Relaxed structures: amorphous Nb47Hf45Al8 oxide

A learned potential made each cell by melting and quenching, and DFT then relaxed it at 0 K.

A cell of the glass, with its volume free (Al3Hf14Nb15O70), relaxed in r2SCAN+rVV10:
102
Lattice="10.9426 0 0 0 10.9426 0 0 0 10.9426" pbc="T T T"
O 4.275 8.516 0.212
Hf 2.815 7 0.3
O 3.132 4.91 0.404
Nb 4.434 2.075 0.606
O 9.199 6.626 0.589
O 2.089 10.208 0.59
O 4.394 0.171 0.765
O 10.574 9.079 0.905
O 6.882 8.296 0.963
Nb 8.78 4.618 1.209
Hf 8.597 9.648 1.219
O 2.433 1.702 1.41
Nb 0.566 1.265 1.521
O 9.524 0.555 1.56
O 1.58 7.296 1.72
O 8.129 3.022 1.829
O 4.423 6.624 1.766
Al 5.323 8.161 1.756
O 4.646 3.205 2.035
O 10.405 5.078 2.051
Hf 10.578 7.235 2.056
O 0.024 2.658 2.512
O 7.676 5.553 2.528
Hf 3.739 4.908 2.561
Nb 2.918 10.677 2.558
O 4.336 9.306 2.664
O 7.45 10.554 2.691
O 0.996 0.031 2.823
O 9.062 8.489 2.836
Hf 8.534 1.474 3.109
O 1.985 4.644 3.26
O 4.042 0.917 3.594
O 6.091 7.966 3.65
Hf 0.132 4.318 3.894
O 10.804 6.545 3.994
O 6.734 1.904 4.113
O 5.056 5.083 4.101
Hf 6.853 6.133 4.128
O 2.56 9.689 4.155
Hf 7.912 9.309 4.344
O 9.395 2.867 4.406
O 9.177 0.052 4.486
O 3.469 7.205 4.661
Nb 4.258 8.723 4.66
Nb 5.357 1.138 4.967
O 8.256 7.213 5.092
O 6.216 10.275 5.173
O 1.242 3.289 5.328
Al 9.904 6.657 5.496
O 7.054 4.527 5.576
Al 5.27 4.35 5.688
O 9.991 4.909 5.725
O 0.602 0.17 5.828
O 4.558 2.783 5.811
O 3.886 10.346 6.102
Hf 8.648 3.497 6.195
O 8.968 9.387 6.209
Nb 9.758 0.244 6.382
O 5.303 8.176 6.432
O 8.413 1.506 6.578
O 5.76 1.078 6.946
O 4.927 5.565 6.854
Hf 2.07 10.39 6.905
O 10.471 7.408 6.962
Nb 1.398 3.212 7.096
O 2.5 1.566 7.232
O 1.978 8.34 7.184
Hf 5.588 10.057 7.429
O 10.67 2.206 7.451
O 1.098 5.196 7.599
O 3.156 3.886 7.854
Hf 4.338 2.154 7.998
Nb 4.751 7.007 7.965
Nb 9.035 8.608 8.092
O 7.314 9.489 8.054
O 10.234 10.386 8.206
O 8.692 3.732 8.271
Nb 1.102 7.057 8.251
O 5.935 3.443 8.366
O 8.316 6.959 8.472
O 4.309 8.915 8.6
O 3.164 6.35 8.849
O 2.04 10.592 8.933
O 4.611 0.357 9.043
O 10.684 8.04 9.232
O 1.034 3.248 9.344
Nb 10.088 2.264 9.406
O 5.854 6.749 9.375
O 8.357 1.588 9.567
Nb 7.29 3.3 9.56
Nb 2.381 4.505 9.592
O 2.029 8.364 9.898
O 3.617 2.745 9.975
O 1.186 5.952 10.1
O 8.568 9.02 10.137
Hf 0.468 9.731 10.124
Nb 3.56 9.989 10.132
Hf 7.633 7.142 10.373
O 0.087 0.928 10.458
O 7.441 4.93 10.628
O 9.753 3.553 10.693
O 6.152 2.313 10.823

A cell of the glass, with its volume free (Al2Hf14Nb14O66), relaxed in r2SCAN+rVV10:
96
Lattice="10.5798 0 0 0 10.5798 0 0 0 10.5798" pbc="T T T"
O 5.998 1.771 0.41
O 3.213 4.72 0.378
O 5.897 5.362 0.387
Hf 9.697 6.899 0.601
O 9.106 3.367 0.707
O 3.34 7.991 0.662
O 3.886 10.418 0.806
O 8.763 0.741 0.903
O 3.26 2.164 1.129
O 1.232 0.432 1.224
Hf 4.39 6.388 1.165
Hf 0.005 2.088 1.291
O 0.528 8.194 1.295
O 8.107 7.904 1.443
Nb 2.022 9.213 1.514
O 4.959 3.529 1.975
Hf 4.898 1.282 2.146
O 6.491 10.055 2.064
O 1.125 3.353 2.339
O 9.565 5.825 2.305
Nb 2.962 3.768 2.361
O 5.577 7.211 2.519
Nb 8.035 0.663 2.706
O 3.154 5.707 2.774
Nb 6.985 8.35 2.866
O 9.728 1.527 3.196
O 2.522 8.517 3.159
O 6.626 1.63 3.33
O 8.349 3.573 3.436
O 4.181 0.067 3.592
O 8.558 9.71 3.656
Nb 8.658 5.294 3.805
O 3.457 2.877 3.911
O 8.215 7.318 4.156
Hf 2.409 6.8 4.429
O 0.401 7.348 4.435
O 0.387 10.161 4.667
O 6.093 8.622 4.76
O 6.931 5.343 4.945
Hf 9.625 2.588 4.95
O 1.572 4.969 4.953
Nb 9.894 8.753 5.012
Nb 4.329 9.591 5.105
O 9.713 4.631 5.255
O 3.805 7.797 5.42
O 1.011 2.45 5.474
Hf 2.924 3.594 5.737
O 3.885 5.433 5.74
O 2.587 9.969 5.999
Hf 7.176 7.154 6.077
O 7.907 2.764 6.156
Al 6.691 4.061 6.21
O 8.249 9.039 6.185
O 5.184 0.124 6.344
O 9.693 1.098 6.348
Nb 1.226 0.653 6.401
O 5.129 3.222 6.485
O 3.028 1.746 6.612
Hf 0.374 5.537 6.591
O 1.81 7.026 6.625
O 9.433 6.977 6.615
O 0.181 9.194 6.97
O 5.506 7.016 7.251
Al 8.33 1.508 7.415
O 7.259 5.312 7.364
Nb 3.699 6.369 7.391
Nb 4.735 1.572 7.528
O 2.167 4.494 7.482
Nb 9.005 8.687 7.984
O 6.594 1.426 8.105
O 1.285 0.749 8.223
O 10.287 4.46 8.19
O 3.607 8.312 8.187
O 7.513 7.68 8.358
Hf 1.556 8.368 8.354
O 8.574 10.433 8.477
O 4.603 5.181 8.669
O 4.021 0.208 8.772
O 8.799 2.257 8.965
Nb 6.44 6.022 9.047
O 2.081 6.51 9.013
O 3.813 2.589 9.113
O 10.258 7.977 9.29
O 6.885 3.935 9.367
Hf 1.677 4.553 9.495
Nb 8.925 4.084 9.615
Nb 4.414 9.147 9.844
Hf 7.379 0.778 9.949
O 2.094 9.549 9.904
O 6.175 9.796 9.866
Hf 2.504 1.072 10.023
O 8.255 5.938 9.974
O 5.326 7.416 9.996
O 1.098 2.634 10.192
Hf 5.084 3.558 10.469
O 0.115 5.266 10.499

A cell of the glass, with its volume free (Al3Hf14Nb15O70), relaxed in r2SCAN+rVV10:
102
Lattice="10.9711 0 0 0 10.9711 0 0 0 10.9711" pbc="T T T"
Hf 0.109 1.901 0.106
Nb 4.79 3.165 0.249
O 8.36 5.564 0.179
O 1.269 9.354 0.249
O 6.641 2.624 0.393
O 0.974 3.621 0.585
Nb 6.488 6.529 0.702
O 9.95 8.024 0.846
Nb 0.961 7.675 1.062
O 3.694 4.542 1.18
O 1.704 1.052 1.279
O 3.75 10.12 1.357
Hf 8.256 3.03 1.641
O 8.199 9.939 1.71
O 1.856 6.125 1.842
O 10.135 2.111 2.049
O 4.313 2.225 2.093
O 5.436 6.409 2.25
O 7.829 6.912 2.405
Al 2.686 1.578 2.625
Hf 9.29 8.233 2.725
O 9.341 4.371 2.794
Hf 3.655 5.887 2.768
O 7.398 1.65 2.851
O 6.8 4.123 2.87
O 0.405 8.082 2.886
O 6.005 9.29 3.002
Nb 4.195 9.667 3.099
O 3.493 7.931 3.349
O 1.709 2.738 3.562
Nb 10.752 3.202 3.565
Hf 7.241 10.782 3.56
O 2.92 0.151 3.673
Hf 5.543 2.704 3.808
O 4.224 4.388 3.94
Hf 7.918 5.48 3.918
O 5.367 0.515 4.133
O 9.65 6.694 4.103
O 8.802 9.577 4.13
O 0.601 4.843 4.294
O 10.001 2.093 4.795
O 2.516 6.116 4.951
Nb 0.323 6.771 5.042
O 3.763 2.271 5.108
Hf 2.563 3.981 5.202
O 4.121 9.488 5.265
O 8.691 4.257 5.357
O 1.545 8.373 5.422
O 6.579 2.766 5.466
O 7.73 0.254 5.64
Nb 3.775 0.465 5.636
Nb 3.478 7.7 5.716
O 7.591 6.486 5.801
O 5.204 7.024 5.834
Al 8.972 9.728 5.868
O 10.248 8.41 5.979
Hf 8.367 2.254 6.077
O 2.093 0.067 6.352
O 1.253 3.359 6.549
O 10.769 5.852 6.545
Nb 0.704 9.707 6.674
O 10.166 10.804 6.672
O 3.941 4.308 6.84
O 7.63 9.083 6.836
O 4.96 0.496 7.069
Hf 8.721 5.329 7.125
Nb 6.539 7.462 7.249
O 3.101 7.698 7.481
O 9.274 3.358 7.638
Hf 6.651 10.678 7.702
O 7.685 1.463 7.959
O 6.996 4.438 7.996
Nb 0.355 4.008 8.067
O 5.575 8.896 8.102
Nb 4.954 4.468 8.331
O 5.212 6.393 8.43
O 7.959 6.869 8.369
O 0.957 9.238 8.383
O 1.57 5.1 8.85
O 9.89 5.398 8.864
O 0.337 2.615 9.176
O 5.582 2.809 9.189
Hf 7.634 2.928 9.293
Hf 3.983 7.935 9.394
O 9.703 8.786 9.533
O 3.574 9.857 9.587
O 7.148 10.571 9.718
O 1.244 0.453 9.826
O 3.677 4.205 9.753
Al 0.186 9.914 9.856
Nb 9.356 6.758 10.135
O 3.823 1.623 10.583
O 2.612 7.157 10.63
O 9.086 2.724 10.728
O 7.732 7.914 10.745
O 9.923 10.969 10.709
Nb 2.822 0.058 10.804
O 5.894 4.975 10.803
O 0.217 6.32 10.824
Nb 8.403 9.75 10.789
Hf 2.067 5.088 10.856
O 5.291 7.7 10.88

A cell of the glass, with its volume free (Al2Hf14Nb14O66), relaxed in r2SCAN+rVV10:
96
Lattice="10.6841 0 0 0 10.6841 0 0 0 10.6841" pbc="T T T"
Hf 1.568 2.543 0.192
O 9.742 5.989 0.429
O 2.848 0.604 0.491
O 3.49 3.668 0.494
O 1.06 4.42 0.878
Al 8.947 7.627 0.853
O 7.22 6.937 1.058
O 2.459 6.829 1.43
O 8.26 4.133 1.505
O 5.622 4.235 1.583
Nb 0.693 6.018 1.645
O 10.605 7.872 1.613
O 5.898 9.208 1.642
O 8.538 8.812 2.206
O 9.842 0.604 2.306
O 2.082 2.306 2.286
Hf 2.713 0.421 2.415
O 4.583 1.453 2.409
Hf 3.911 3.401 2.445
O 7.425 1.115 2.597
O 1.396 9.681 2.739
Nb 5.96 0.132 2.843
Nb 7.068 4.615 2.834
Hf 6.78 7.787 2.84
Nb 10.228 9.508 2.959
O 10.666 5.395 3.232
O 5.519 6.292 3.236
O 4.002 9.698 3.319
O 8.058 6.208 3.527
O 2.793 4.554 3.7
Nb 9.184 1.635 3.803
O 10.603 2.783 4.021
O 7.788 3.335 4.004
O 5.342 3.867 4.093
O 6.762 9.351 4.107
O 9.978 8.386 4.481
O 10.169 0.113 4.653
O 5.6 0.774 4.664
Hf 1.105 4.22 4.838
Hf 4.374 5.699 4.82
Hf 9.61 6.505 4.794
O 3.346 7.492 4.951
Nb 3.466 9.423 5.084
O 2.821 0.569 5.164
O 0.962 6.315 5.163
O 7.986 1.218 5.281
Hf 6.212 2.58 5.559
O 9.859 4.591 5.749
O 1.655 9.021 5.76
Hf 6.885 10.253 5.921
O 5.553 6.371 6.176
O 2.953 5.333 6.298
O 4.994 9.235 6.299
O 4.416 2.678 6.406
O 1.694 3.167 6.437
O 8.48 6.646 6.46
O 8.492 9.372 6.603
Hf 10.609 10.061 6.606
Nb 1.761 7.192 6.657
O 7.116 3.922 6.773
Hf 2.869 1.578 6.963
O 6.36 1.06 7.177
O 10.188 1.349 7.171
Nb 8.674 4.776 7.207
Al 5.109 7.644 7.251
O 0.049 8.028 7.316
O 1.699 10.642 7.645
O 0.991 5.72 7.739
O 3.37 7.547 7.762
Nb 2.478 4.534 8.007
Hf 8.755 8.009 8.151
O 6.491 7.968 8.311
O 4.019 0.66 8.498
O 9.379 3.56 8.477
O 4.388 4.507 8.534
O 9.742 10.024 8.618
O 8.834 5.939 8.805
O 2.167 2.836 8.879
Nb 9.77 1.231 8.965
Nb 5.997 1.066 9.067
O 7.944 1.446 9.332
Hf 2.49 10.242 9.475
O 2.44 5.626 9.642
O 7.069 4.441 9.92
O 1.627 8.441 9.852
O 0.768 0.823 9.996
O 6.226 10.231 9.964
O 5.464 2.456 10.13
O 8.329 8.375 10.076
O 4.113 8.849 10.095
Nb 5.158 4.397 10.229
Nb 8.939 4.387 10.301
Nb 2.998 7.252 10.342
O 4.946 6.444 10.382
Hf 6.178 8.217 10.364
O 10.11 2.81 10.58

A cell of the glass, with its volume free (Al3Hf14Nb15O70), relaxed in r2SCAN+rVV10:
102
Lattice="10.8669 0 0 0 10.8669 0 0 0 10.8669" pbc="T T T"
Nb 10.654 0.926 0.05
O 7.564 1.497 0.01
O 1.011 4.881 0.036
Nb 7.979 3.385 0.113
Nb 10.313 6.083 0.089
O 1.366 10.721 0.086
Nb 3.131 4.714 0.267
O 1.529 7.811 0.269
O 9.55 7.762 0.396
O 4.889 4.396 0.576
O 3.749 10.199 0.651
Hf 2.863 1.332 0.998
O 9.014 5.02 1.01
O 0.916 2.033 1.248
Hf 7.785 0.033 1.551
O 7.047 3.44 1.685
O 4.845 1.243 1.85
O 3.07 3.221 1.94
O 2.713 5.738 1.861
O 9.787 0.817 1.977
Hf 5.163 3.155 2.239
O 10.78 6.419 2.176
Al 9.787 8.011 2.158
Hf 1.843 7.562 2.309
O 6.353 9.566 2.39
Al 10.768 2.373 2.684
O 0.346 8.941 2.724
Hf 4.41 10.169 2.714
O 2.653 0.424 2.845
O 3.462 8.483 2.76
O 8.792 9.464 2.784
O 7.392 1.101 3.064
O 0.505 4.063 3.108
O 9.226 3.135 3.176
O 8.666 7.075 3.211
O 6.024 7.191 3.193
Nb 9.406 5.111 3.254
Hf 2.393 4.477 3.548
O 4.538 4.732 3.585
Nb 7.286 8.446 3.772
O 0.603 1.296 3.882
O 7.567 4.753 3.892
Hf 10.428 10.436 3.949
O 5.61 2.604 4.123
O 1.863 6.488 4.217
Hf 7.649 2.533 4.403
O 2.853 2.626 4.457
Nb 5.722 5.895 4.597
O 4.21 10.593 4.708
Nb 2.312 0.721 4.837
O 1.371 10.022 4.945
O 9.907 5.423 5.032
O 6.917 9.836 5.011
O 9.178 1.085 5.165
O 4.358 6.759 5.377
O 7.126 7.183 5.478
O 9.844 9.239 5.53
Hf 4.452 3.042 5.714
O 2.946 4.617 5.818
O 5.885 4.494 6.042
Nb 2.358 6.351 6.094
O 6.429 1.755 6.194
O 8.618 3.363 6.152
Hf 5.585 10.729 6.231
O 0.741 1.338 6.357
O 3.675 1.223 6.525
Nb 9.901 1.729 6.819
Nb 9.685 5.221 6.91
O 0.695 6.033 6.888
O 5.742 8.815 7.059
O 9.214 7.23 7.23
Nb 7.043 7.535 7.413
Nb 9.902 8.998 7.355
O 10.512 3.574 7.544
O 7.87 5.345 7.479
O 3.013 7.399 7.5
Hf 6.957 3.468 7.598
O 9.455 10.861 7.716
O 4.867 3.016 7.911
O 2.114 3.119 7.95
O 5.911 0.169 8.326
O 8.222 1.992 8.289
O 8.048 9.023 8.308
O 0.597 8.916 8.383
Nb 3.398 1.948 8.514
O 5.856 6.634 8.505
Al 4.184 7.052 8.751
O 3.039 10.825 8.784
Hf 7.848 0.182 9.123
O 0.279 1.507 9.163
O 10.099 5.413 9.2
Hf 0.596 3.538 9.357
O 7.025 4.022 9.58
O 4.033 8.595 9.594
O 3.374 5.82 9.684
Hf 2.006 9.184 9.782
Nb 4.847 10.375 9.936
O 4.406 1.413 10.205
O 2.548 2.925 10.27
O 6.562 10.098 10.645
O 9.261 10.537 10.59
O 9.855 2.871 10.664

A cell of the glass, with its volume free (Al2Hf14Nb14O66), relaxed in r2SCAN+rVV10:
96
Lattice="10.7905 0 0 0 10.7905 0 0 0 10.7905" pbc="T T T"
O 8.984 8.603 0.25
O 7.626 3.438 0.525
O 9.516 5.45 0.551
O 2.21 6.685 0.636
Nb 5.825 3.438 0.743
Nb 0.593 5.597 0.837
O 9.449 0.385 0.858
O 5.95 10.262 1.025
O 3.59 0.88 1.14
O 4.163 7.802 1.147
O 1.253 1.32 1.544
O 5.469 5.184 1.528
O 1.181 9.599 1.453
O 0.164 7.149 1.946
O 6.94 7.377 1.863
O 1.16 4.32 1.984
Hf 8.982 7.727 2.022
Nb 2.293 8.186 1.981
O 5.383 2.505 2.26
Hf 5.522 8.775 2.289
Hf 10.543 0.26 2.523
O 9.79 2.312 2.549
O 3.584 9.57 2.763
Nb 3.046 0.8 2.954
O 9.148 9.454 3.018
Hf 6.442 5.851 3.33
O 2.799 2.608 3.56
O 8.405 6.496 3.617
O 2.076 7.558 3.695
O 7.459 3.944 3.786
O 5.14 7.267 3.82
O 1.448 0.159 3.858
Hf 1.3 3.841 3.908
O 6.461 9.335 3.98
Nb 9.107 2.73 4.143
O 10.049 4.563 4.122
O 4.556 0.837 4.207
O 7.454 1.524 4.243
Hf 5.761 2.619 4.228
O 9.783 0.634 4.431
O 4.954 4.544 4.416
Hf 8.024 10.357 4.705
O 0.267 2.564 4.963
O 2.192 5.194 5.066
Al 1.421 6.821 5.118
O 10.43 6.979 5.244
Nb 8.875 5.654 5.346
O 6.993 5.966 5.545
Hf 5.363 8.381 5.57
Hf 0.624 0.726 5.829
O 8.642 8.996 5.991
O 3.796 9.504 5.992
O 5.018 2.506 6.142
Nb 4.069 4.864 6.097
O 6.199 10.457 6.132
O 2.514 1.143 6.205
O 8.775 3.614 6.241
O 4.196 6.653 6.202
Nb 4.26 0.52 6.295
O 8.46 0.771 6.613
O 0.295 9.701 6.585
O 1.506 7.411 6.762
Nb 10.199 8.145 7.043
O 8.891 6.494 7.092
O 6.481 8.122 7.196
O 5.478 4.739 7.431
O 0.704 4.888 7.353
O 0.032 1.814 7.45
O 3.087 3.765 7.537
Nb 8.67 2.324 7.708
Hf 7.479 9.947 7.682
Hf 6.851 6.206 7.894
O 4.455 0.932 8.137
O 6.93 2.585 8.153
Hf 4.898 2.942 8.389
Nb 1.488 6.306 8.363
O 9.054 8.924 8.437
Hf 1 3.249 8.462
O 0.162 7.466 8.877
O 7.859 5.035 9.017
O 3.219 6.488 8.974
O 8.41 0.523 9.094
O 9.766 3.172 9.249
O 6.11 9.895 9.154
O 5.899 6.847 9.551
O 2.156 2.039 9.652
O 0.527 10.476 9.722
O 1.102 4.86 9.873
O 4.665 4.226 10.081
O 3.296 10.097 10.078
Nb 9.499 10.153 10.128
O 5.437 1.92 10.243
Al 8.754 4.294 10.247
Nb 5.053 0.031 10.294
Hf 4.421 6.266 10.567
Nb 1.93 0.544 10.716
